Relaxed structures: Pnma Ni2Si(100) on I-42d SiO2(110)

2 cells of Ni2Si(100) on 2 of SiO2(110), with [001] along [1-10]; the film is strained by −1.2% and −1.3% in the plane and +2.1% along its normal. The learned potential PET-MAD placed the film on the substrate, for up to three pairs of terminations. DFT then relaxed up to 6 Å on each side of the interface, with the rest of the substrate held and the rest of the film rigid, and the same atoms of each slab alone.

The interface (40 Ni, 44 O and 42 Si atoms), relaxed in r2SCAN+rVV10:
126
Lattice="4.7502 5.0174 0 -5.2997 5.0174 0 0 0 44.8" pbc="T T F"
O 0.726 2.079 6.917
O 0.452 7.096 6.917
Si 1.906 2.477 7.772
Si 1.631 7.495 7.772
O -2.53 3.944 8.051
O 2.495 3.944 8.051
O -2.566 6.505 8.739
O 2.459 6.505 8.739
Si -2.771 4.988 9.262
Si 2.254 4.988 9.262
O -4.275 4.742 9.794
O 0.75 4.742 9.794
O -1.76 4.736 10.489
O 3.265 4.736 10.489
Si -5.288 5.017 11.015
Si -0.263 5.017 11.015
O 0.188 1.528 11.503
O -0.087 6.546 11.503
O 0.05 4.034 12.254
O -0.225 9.051 12.254
Si -0.137 2.509 12.745
Si -0.412 7.526 12.745
O -1.65 2.238 13.236
O -1.925 7.256 13.236
O 0.863 2.238 13.982
O 0.588 7.256 13.982
Si -2.65 2.509 14.473
Si 2.375 2.509 14.473
O -2.462 4.034 14.963
O 2.563 4.034 14.963
O -2.6 6.543 15.709
O 2.425 6.543 15.709
Si -2.787 5.017 16.2
Si 2.238 5.017 16.2
O -4.3 4.747 16.691
O 0.725 4.747 16.691
O -1.787 4.747 17.436
O 3.238 4.747 17.436
Si 0 0 17.927
Si -0.275 5.017 17.927
O 0.188 1.525 18.418
O -0.087 6.543 18.418
O 0.05 4.034 19.164
O -0.225 9.051 19.164
Si -0.137 2.509 19.655
Si -0.412 7.526 19.655
O -1.656 2.23 20.115
O -1.927 7.278 20.157
O 0.862 2.232 20.898
O 0.584 7.246 20.885
Si -2.653 2.524 21.346
Si -2.925 7.516 21.405
O -2.467 4.056 21.803
O 2.527 4.025 21.919
O -2.549 6.53 22.631
O 2.418 6.569 22.586
Si -2.775 4.992 23.082
Si 2.17 5.064 23.093
O -4.333 4.796 23.495
O 0.658 4.858 23.604
O -1.795 4.58 24.309
O 3.156 4.861 24.375
Si 0.01 0.087 24.785
Si -0.303 4.891 24.925
O 0.042 1.717 25.045
O -0.477 6.515 25.44
Ni 2.458 5.632 26.303
Ni -0.185 8.513 26.282
Si -0.591 2.205 26.549
Ni 0.634 4.039 26.854
Ni -1.916 6.55 26.918
Si -3.393 4.885 27.015
Si 0.383 6.264 27.024
Si 2.875 3.641 27.325
Ni -2.757 2.752 27.512
Ni 4.471 5.228 27.716
Ni 1.358 2.02 28.159
Ni -1.268 4.558 28.23
Ni -0.528 7.777 28.641
Ni 1.987 5.359 28.66
Ni -0.972 2.112 29.18
Ni -3.648 4.617 29.293
Si -2.106 6.279 29.431
Si 0.525 3.755 29.461
Si 1.594 7.471 29.756
Si 4.239 5.007 29.91
Ni 2.689 3.369 30.076
Ni 0.022 5.857 30.139
Ni 1.015 1.587 30.698
Ni -1.659 4.033 30.699
Ni 2.463 5.793 31.115
Ni -0.159 8.276 31.11
Ni 0.774 3.982 31.765
Ni -1.876 6.491 31.765
Si -0.767 2.349 32.004
Si -3.417 4.858 32.004
Si 2.933 3.604 32.349
Si 0.283 6.112 32.349
Ni 4.474 5.236 32.587
Ni 1.824 7.745 32.587
Ni 1.401 1.988 33.163
Ni -1.249 4.496 33.163
Ni 2.092 5.37 33.593
Ni -0.558 7.879 33.593
Ni -0.998 2.107 34.242
Ni -3.648 4.615 34.242
Si 0.555 3.747 34.378
Si -2.095 6.256 34.378
Si 4.275 5.023 34.908
Si 1.625 7.532 34.908
Ni 2.72 3.381 34.981
Ni 0.07 5.889 34.981
Ni 1.051 1.618 35.618
Ni -1.599 4.127 35.618
Ni 2.453 5.75 36.116
Ni -0.197 8.259 36.116
Ni 0.813 4.019 36.614
Ni -1.837 6.528 36.614
Ni -0.228 0.266 37.319
Si -0.683 2.437 37.275
Ni -2.877 2.775 37.319
Si 2.977 3.653 37.288
Si -3.333 4.946 37.275
Si 0.327 6.162 37.288
Ni 1.476 2.067 37.96
Ni -1.174 4.576 37.96

The strained slab of Pnma Ni2Si(100) alone (40 Ni and 20 Si atoms), relaxed in r2SCAN+rVV10:
60
Lattice="4.7502 5.0174 0 -5.2997 5.0174 0 0 0 25.6" pbc="T T F"
Ni 2.531 5.829 6.924
Ni -0.119 8.337 6.924
Si 3.021 3.693 7.532
Si 0.371 6.201 7.532
Si -0.73 2.384 7.584
Ni 0.82 4.021 7.606
Si -3.38 4.893 7.584
Ni -1.83 6.53 7.606
Ni -0.225 0.263 8.247
Ni -2.875 2.772 8.247
Ni 1.425 2.007 8.815
Ni -1.225 4.516 8.815
Ni 2.083 5.356 9.309
Ni -0.567 7.864 9.309
Ni -0.971 2.129 9.894
Ni -3.621 4.638 9.894
Si 0.584 3.772 10.054
Si -2.066 6.281 10.054
Si 4.235 4.974 10.448
Si 1.585 7.483 10.448
Ni 2.697 3.351 10.75
Ni 0.048 5.86 10.75
Ni 1.009 1.567 11.336
Ni -1.64 4.075 11.336
Ni 2.498 5.795 11.765
Ni -0.151 8.304 11.765
Ni 0.79 3.993 12.399
Ni -1.859 6.501 12.399
Si -0.751 2.36 12.637
Si -3.401 4.868 12.637
Si 2.949 3.614 12.983
Si 0.299 6.123 12.983
Ni 4.49 5.247 13.22
Ni 1.841 7.756 13.22
Ni 1.418 1.998 13.797
Ni -1.232 4.507 13.797
Ni 2.108 5.381 14.227
Ni -0.541 7.889 14.227
Ni -0.982 2.117 14.875
Ni -3.632 4.626 14.875
Si 0.571 3.758 15.012
Si -2.079 6.267 15.012
Si 4.291 5.033 15.542
Si 1.641 7.542 15.542
Ni 2.736 3.391 15.614
Ni 0.086 5.9 15.614
Ni 1.067 1.629 16.251
Ni -1.583 4.137 16.251
Ni 2.47 5.761 16.749
Ni -0.18 8.27 16.749
Ni 0.829 4.029 17.247
Ni -1.821 6.538 17.247
Si -0.667 2.447 17.908
Si 2.994 3.664 17.922
Si -3.317 4.956 17.908
Si 0.344 6.172 17.922
Ni -0.211 0.276 17.953
Ni -2.861 2.785 17.953
Ni 1.492 2.078 18.593
Ni -1.158 4.586 18.593

The strained slab of Pnma Ni2Si(100) alone (40 Ni and 20 Si atoms), relaxed in r2SCAN+rVV10:
60
Lattice="4.7502 5.0174 0 -5.2997 5.0174 0 0 0 25.6" pbc="T T F"
Si 1.741 5.055 7.107
Si -0.909 7.564 7.107
Ni -1.427 1.709 7.154
Ni -4.077 4.218 7.154
Si 0.734 1.338 7.542
Si -1.916 3.846 7.542
Ni 2.279 2.969 7.678
Ni -0.371 5.478 7.678
Ni 3.9 4.682 8.271
Ni 1.25 7.191 8.271
Ni -0.045 3.169 8.703
Ni -2.695 5.677 8.703
Ni 1.618 4.926 9.425
Ni -1.032 7.435 9.425
Si -1.583 1.545 9.517
Si -4.233 4.053 9.517
Si 2.104 2.785 9.941
Si -0.546 5.294 9.941
Ni 0.553 1.146 10.154
Ni -2.097 3.655 10.154
Ni 3.632 4.4 10.828
Ni 0.982 6.908 10.828
Ni 0.343 3.578 11.23
Ni -2.307 6.087 11.23
Ni -1.355 1.787 11.813
Ni -4.005 4.296 11.813
Si 1.853 5.176 12.077
Si -0.797 7.685 12.077
Si 0.799 1.402 12.442
Si -1.851 3.911 12.442
Ni 2.34 3.035 12.679
Ni -0.309 5.543 12.679
Ni 4.022 4.83 13.316
Ni 1.372 7.339 13.316
Ni -0.089 3.12 13.698
Ni -2.739 5.628 13.698
Ni 1.604 4.918 14.317
Ni -1.045 7.426 14.317
Si -1.606 1.53 14.628
Si -4.256 4.038 14.628
Si 2.119 2.806 14.962
Si -0.531 5.315 14.962
Ni 0.557 1.158 15.225
Ni -2.093 3.666 15.225
Ni 3.626 4.401 15.779
Ni 0.976 6.91 15.779
Ni 0.275 3.513 16.098
Ni -2.375 6.022 16.098
Ni -1.378 1.77 16.891
Ni -4.027 4.278 16.891
Ni 2.321 3.02 17.374
Ni -0.329 5.529 17.374
Si 0.757 1.369 17.59
Si -1.893 3.878 17.59
Si 1.833 5.16 17.563
Si -0.817 7.669 17.563
Ni 3.985 4.78 18.184
Ni 1.335 7.289 18.184
Ni 0.129 3.36 18.443
Ni -2.521 5.869 18.443

The interface (40 Ni, 44 O and 42 Si atoms), relaxed in r2SCAN+rVV10:
126
Lattice="4.7502 5.0174 0 -5.2997 5.0174 0 0 0 44.8" pbc="T T F"
O 0.726 2.079 7.06
O 0.452 7.096 7.06
Si 1.906 2.477 7.916
Si 1.631 7.495 7.916
O -2.53 3.944 8.195
O 2.495 3.944 8.195
O -2.566 6.505 8.882
O 2.459 6.505 8.882
Si -2.771 4.988 9.405
Si 2.254 4.988 9.405
O -4.275 4.742 9.937
O 0.75 4.742 9.937
O -1.76 4.736 10.633
O 3.265 4.736 10.633
Si -5.288 5.017 11.159
Si -0.263 5.017 11.159
O 0.188 1.528 11.646
O -0.087 6.546 11.646
O 0.05 4.034 12.398
O -0.225 9.051 12.398
Si -0.137 2.509 12.888
Si -0.412 7.526 12.888
O -1.65 2.238 13.379
O -1.925 7.256 13.379
O 0.863 2.238 14.125
O 0.588 7.256 14.125
Si -2.65 2.509 14.616
Si 2.375 2.509 14.616
O -2.462 4.034 15.107
O 2.563 4.034 15.107
O -2.6 6.543 15.852
O 2.425 6.543 15.852
Si -2.787 5.017 16.343
Si 2.238 5.017 16.343
O -4.3 4.747 16.834
O 0.725 4.747 16.834
O -1.787 4.747 17.58
O 3.238 4.747 17.58
Si 0 0 18.07
Si -0.275 5.017 18.07
O 0.188 1.525 18.561
O -0.087 6.543 18.561
O 0.05 4.034 19.307
O -0.225 9.051 19.307
Si -0.137 2.509 19.798
Si -0.412 7.526 19.798
O -1.657 2.184 20.226
O -1.919 7.308 20.342
O 0.847 2.228 21.041
O 0.61 7.286 21.027
Si -2.611 2.479 21.486
Si -2.949 7.475 21.578
O -2.24 3.959 22.012
O 2.457 3.938 22.215
O -2.625 6.407 22.728
O 2.447 6.499 22.708
Si -2.744 4.891 23.227
Si 2.183 5.051 23.33
O -4.258 4.391 23.538
O 0.723 4.959 24.001
O -1.777 4.752 24.568
O 3.263 4.906 24.566
O -0.621 7.212 24.721
Si -5.128 4.921 24.816
O 0.695 1.411 25.004
Si -0.404 5.646 24.981
Ni -0.212 8.135 26.3
Ni 2.396 5.322 26.399
Ni -1.605 4.002 26.642
Ni 1.14 1.494 26.779
Ni 0.086 5.746 27.232
Si 1.71 7.343 27.33
Si 0.599 3.607 27.417
Si 4.32 4.873 27.479
Ni 2.792 3.195 27.604
Si -2.076 6.04 27.699
Ni -0.934 1.996 28.064
Ni -3.618 4.412 28.097
Ni 2.093 5.226 28.768
Ni -0.464 7.632 28.774
Ni -1.102 4.379 29.106
Ni 1.456 1.838 29.176
Ni 1.906 7.595 29.724
Ni 4.527 5.07 29.752
Si 2.989 3.428 29.97
Si 0.364 5.948 30.03
Si -0.678 2.222 30.299
Si -3.323 4.722 30.302
Ni -1.784 6.339 30.643
Ni 0.865 3.831 30.662
Ni 2.563 5.643 31.226
Ni -0.081 8.153 31.23
Ni 1.045 1.374 31.628
Ni -1.603 3.89 31.615
Ni 2.761 3.189 32.299
Ni 0.112 5.697 32.299
Si 4.303 4.822 32.537
Si 1.653 7.33 32.537
Si 0.603 3.567 32.883
Si -2.047 6.076 32.883
Ni -0.942 1.929 33.139
Ni -3.592 4.438 33.139
Ni 2.137 5.185 33.703
Ni -0.513 7.694 33.703
Ni 1.429 1.785 34.094
Ni -1.221 4.294 34.094
Ni 4.534 5.064 34.823
Ni 1.884 7.573 34.823
Si 2.975 3.417 34.92
Si 0.326 5.926 34.92
Ni 0.828 3.804 35.436
Ni -1.821 6.312 35.436
Si -0.734 2.152 35.457
Si -3.384 4.661 35.457
Ni 2.462 5.529 36.223
Ni -0.188 8.037 36.223
Ni 1.191 1.534 36.607
Ni -1.459 4.043 36.607
Ni 2.805 3.237 37.201
Ni 0.155 5.746 37.201
Si 4.362 4.883 37.351
Si 1.713 7.392 37.351
Si 0.644 3.608 37.734
Si -2.006 6.117 37.734
Ni -0.907 1.972 37.81
Ni -3.557 4.48 37.81

The strained slab of Pnma Ni2Si(100) alone (40 Ni and 20 Si atoms), relaxed in r2SCAN+rVV10:
60
Lattice="4.7502 5.0174 0 -5.2997 5.0174 0 0 0 25.6" pbc="T T F"
Ni 2.31 5.382 7.073
Ni -0.34 7.89 7.073
Ni 1.157 1.511 7.338
Ni -1.492 4.019 7.337
Si 0.675 3.655 7.836
Si -1.975 6.164 7.83
Si 4.376 4.911 7.858
Si 1.726 7.419 7.858
Ni 2.815 3.261 8.188
Ni 0.165 5.77 8.188
Ni -0.889 2.003 8.579
Ni -3.538 4.512 8.578
Ni 2.184 5.249 9.463
Ni -0.465 7.759 9.463
Ni 1.542 1.918 9.803
Ni -1.107 4.425 9.803
Ni 4.59 5.137 10.229
Ni 1.94 7.646 10.229
Si 3.037 3.496 10.623
Si 0.387 6.005 10.623
Si -0.623 2.284 10.822
Si -3.273 4.792 10.821
Ni 0.901 3.893 11.31
Ni -1.749 6.402 11.31
Ni 2.645 5.738 11.854
Ni -0.005 8.247 11.854
Ni 1.054 1.4 12.241
Ni -1.597 3.909 12.241
Ni 2.788 3.231 12.934
Ni 0.138 5.74 12.934
Si 4.33 4.864 13.173
Si 1.68 7.373 13.173
Si 0.629 3.61 13.519
Si -2.02 6.118 13.519
Ni -0.916 1.972 13.775
Ni -3.566 4.481 13.775
Ni 2.163 5.228 14.339
Ni -0.487 7.736 14.339
Ni 1.456 1.828 14.73
Ni -1.194 4.337 14.73
Ni 4.561 5.107 15.459
Ni 1.911 7.616 15.459
Si 3.002 3.46 15.556
Si 0.352 5.969 15.556
Si -0.708 2.195 16.093
Ni 0.855 3.846 16.072
Si -3.358 4.704 16.093
Ni -1.795 6.355 16.072
Ni 2.488 5.571 16.859
Ni -0.162 8.08 16.859
Ni 1.218 1.577 17.243
Ni -1.432 4.086 17.243
Ni 2.831 3.28 17.837
Ni 0.181 5.788 17.837
Si 4.389 4.925 17.987
Si 1.739 7.434 17.987
Ni -0.881 2.014 18.446
Si 0.671 3.65 18.37
Ni -3.53 4.523 18.446
Si -1.979 6.159 18.37
